Na2Li2Zn2Se3S (Cm)

Na2Li2Zn2Se3S was built from NaLiZnSe2 (P3m1; itself a constructed crystal) by replacing 25% of the Se by S in an ordered pattern.

How was it computed?
Our DFT code relaxed the cell in PBEsol, with our DFT code's soft PAW datasets, plane waves to 420 eV, Gaussian smearing of 0.02 eV. That geometry also served for G0W0@PBE (VASP). A copy was also relaxed with r2SCAN (our DFT code).

Computing times, on virtual CPUs of a shared AMD EPYC server
Method | k-points | One run
PBEsol (our DFT code) | 7×7×7 | 2.4 min on 1 CPU
r2SCAN (our DFT code) | 7×7×7 | 1.9 min on 1 CPU
HSE06 (our DFT code) | 4×4×4 | 2 min on 2 CPUs
G0W0@PBE (VASP) | 3×3×3 | not given
One run is the wall time to compute the 10-atom cell from scratch, at fixed geometry with those k-points, plus any analysis of its bands, orbitals and charges, which differs between methods. Semilocal runs correct the energies, forces and stresses of HSE06 (our DFT code) for a coarse k-mesh, and a single run's time leaves them out.

The G0W0@PBE gap is rough, as its basis and k-mesh aren't fully converged. The formation energy's elemental references include the S8 molecule.

Where are the atoms?
data_Na2Li2Zn2Se3S
_symmetry_space_group_name_H-M 'Cm'
_symmetry_Int_Tables_number 8
_cell_length_a 15.604
_cell_length_b 4.057
_cell_length_c 7.027
_cell_angle_alpha 90
_cell_angle_beta 116.75
_cell_angle_gamma 90
loop_
_atom_site_label
_atom_site_fract_x
_atom_site_fract_y
_atom_site_fract_z
Li1 0.3315 0 0.9994
Li2 0.8306 0 0.4961
Na1 0.0026 0 0.9987
Na2 0.5041 0 0.5078
Zn1 0.7074 0 0.0329
Zn2 0.2068 0 0.5483
S1 0.1499 0 0.8166
Se1 0.6429 0 0.3096
Se2 0.8807 0 0.2136
Se3 0.3803 0 0.7139

What does the calculation predict?
Band gap (eV): PBEsol gives 1.06, G0W0@PBE gives 2.54, r2SCAN gives 1.67
Formation energy (eV/atom): PBEsol gives −0.993, r2SCAN gives −1.179
Volume per atom (Å³): PBEsol gives 19.86, r2SCAN gives 20.18
Mean static permittivity: r2SCAN gives 9.9

In PBEsol the gap is direct in this ordered cell; the valence edge is mainly Se p.

What is known of its stability?
At 0 K, PBEsol finds no imaginary vibration at the zone centre. Its PBEsol energy of mixing from NaLiZnSe2 and NaLiZnS2 in the P3m1 structure is +17 meV/atom.